Relaxed point defects in Ge4FeCo (I422)

Each is one defect in a periodic cell, named by the atoms that it adds and removes. Nearby atoms may have rearranged, and its site needn't be the most stable one. Unless it was free, the lattice is the bulk crystal's, which may come from another functional.

One Fe vacancy (Co8Fe7Ge32, net moment 15.5 μB), relaxed in r2SCAN:
47
Lattice="5.8927 -5.8927 4.9141 5.8927 5.8927 4.9141 -5.8927 5.8927 4.9141" pbc="T T T"
Co 0 0 2.266
Ge 3.856 -0.919 3.655
Ge 1.969 0.887 3.657
Ge -0.887 1.969 3.657
Ge 0.919 3.856 3.655
Co 2.986 -2.986 4.914
Fe 0 0 4.914
Fe 5.893 0 4.914
Co -2.986 2.986 4.914
Co 2.986 2.986 4.914
Fe 0 5.893 4.914
Ge 6.802 -3.896 6.171
Ge 4.987 -2.028 6.151
Ge 1.969 -0.887 6.171
Ge 3.856 0.919 6.173
Ge 0.887 1.969 6.171
Ge 6.799 2.028 6.151
Ge -0.919 3.856 6.173
Ge 4.983 3.896 6.171
Ge -3.896 4.983 6.171
Ge 2.028 4.987 6.151
Ge -2.028 6.799 6.151
Ge 3.896 6.802 6.171
Fe 2.95 -2.942 7.371
Co 5.893 0 7.371
Fe 8.835 2.942 7.371
Fe 2.942 2.95 7.371
Co 0 5.893 7.371
Fe -2.942 8.835 7.371
Co 0 0 7.562
Ge 3.865 -0.906 8.591
Ge 9.789 -0.909 8.571
Ge 1.996 0.909 8.571
Ge 7.921 0.906 8.591
Ge -0.909 1.996 8.571
Ge 4.974 2.037 8.569
Ge 0.906 3.865 8.591
Ge 6.78 3.924 8.571
Ge 3.924 5.006 8.571
Ge 2.037 6.812 8.569
Ge -0.906 7.921 8.591
Ge 0.909 9.789 8.571
Co 2.907 2.907 9.828
Ge 6.812 2.037 11.087
Ge 5.006 3.924 11.086
Ge 2.037 4.974 11.087
Ge 3.924 6.78 11.086

One Co vacancy (Co7Fe8Ge32, net moment 18.1 μB), relaxed in r2SCAN:
47
Lattice="5.8927 -5.8927 4.9141 5.8927 5.8927 4.9141 -5.8927 5.8927 4.9141" pbc="T T T"
Fe 0 0 0.128
Fe 2.935 -2.935 2.457
Fe -2.935 2.935 2.457
Fe 2.935 2.935 2.457
Ge 3.86 -0.901 3.702
Ge 1.983 0.929 3.704
Ge -0.929 1.983 3.704
Ge 0.901 3.86 3.702
Fe 0 0 4.786
Co 2.952 -2.941 4.914
Fe 5.893 0 4.914
Co 2.941 2.952 4.914
Fe 0 5.893 4.914
Ge 6.821 -3.91 6.124
Ge 4.991 -2.032 6.126
Ge 1.975 -0.891 6.108
Ge 3.848 0.916 6.106
Ge 0.891 1.975 6.108
Ge 6.794 2.032 6.126
Ge -0.916 3.848 6.106
Ge 4.964 3.91 6.124
Ge -3.91 4.964 6.124
Ge 2.032 4.991 6.126
Ge -2.032 6.794 6.126
Ge 3.91 6.821 6.124
Co 0 0 7.371
Co 5.893 0 7.371
Fe 2.957 2.957 7.371
Co 0 5.893 7.371
Ge 3.848 -0.916 8.636
Ge 9.81 -0.891 8.634
Ge 1.975 0.891 8.634
Ge 7.937 0.916 8.636
Ge -0.891 1.975 8.634
Ge 4.991 2.032 8.616
Ge 0.916 3.848 8.636
Ge 6.821 3.91 8.618
Ge 3.91 4.964 8.618
Ge 2.032 6.794 8.616
Ge -0.916 7.937 8.636
Ge 0.891 9.81 8.634
Co 2.952 2.941 9.828
Co 2.941 8.833 9.828
Ge 6.809 2.044 11.021
Ge 5.002 3.918 11.022
Ge 2.044 4.976 11.021
Ge 3.918 6.784 11.022

One Ge vacancy (Co8Fe8Ge31, net moment 17.7 μB), relaxed in r2SCAN:
47
Lattice="5.8927 -5.8927 4.9141 5.8927 5.8927 4.9141 -5.8927 5.8927 4.9141" pbc="T T T"
Fe 2.957 2.904 2.524
Ge -0.928 2.096 3.626
Ge 0.922 3.943 3.554
Ge 3.849 -0.924 3.688
Ge 2.023 0.902 3.683
Co 2.952 2.936 4.923
Co -2.939 2.986 4.906
Fe 0.013 5.88 4.971
Fe 5.86 5.883 4.989
Ge 6.882 -3.787 6.124
Ge 1.978 -0.913 6.131
Ge 3.854 0.885 6.136
Ge -0.934 3.848 6.132
Ge 2.034 4.981 6.143
Ge -2.061 6.801 6.149
Ge 3.838 6.784 6.143
Ge 5.052 -1.957 6.161
Ge 6.858 1.897 6.153
Ge 0.902 2.013 6.153
Ge 5.002 3.815 6.15
Ge -3.859 4.924 6.155
Fe 2.933 2.959 7.314
Co 0.04 0.008 7.379
Co 5.747 0.055 7.421
Fe 8.831 2.942 7.437
Co -0.011 5.899 7.362
Co 5.866 5.896 7.381
Ge 9.757 -0.901 8.503
Ge 7.883 0.836 8.487
Ge 3.835 -0.936 8.596
Ge 2.011 0.888 8.604
Ge 4.963 2.017 8.6
Ge 6.784 3.838 8.6
Ge -0.893 7.946 8.6
Ge 0.932 9.771 8.6
Ge -0.851 2.018 8.659
Ge 0.996 3.869 8.731
Ge 3.782 4.937 8.712
Ge 2.045 6.81 8.697
Co 3.002 2.801 9.778
Co 8.842 2.92 9.819
Fe -0.043 5.903 9.762
Fe 5.888 5.884 9.762
Ge 6.761 2.055 11.049
Ge 4.843 3.911 11.046
Ge 4.039 6.985 11.057
Fe 8.83 2.914 12.211
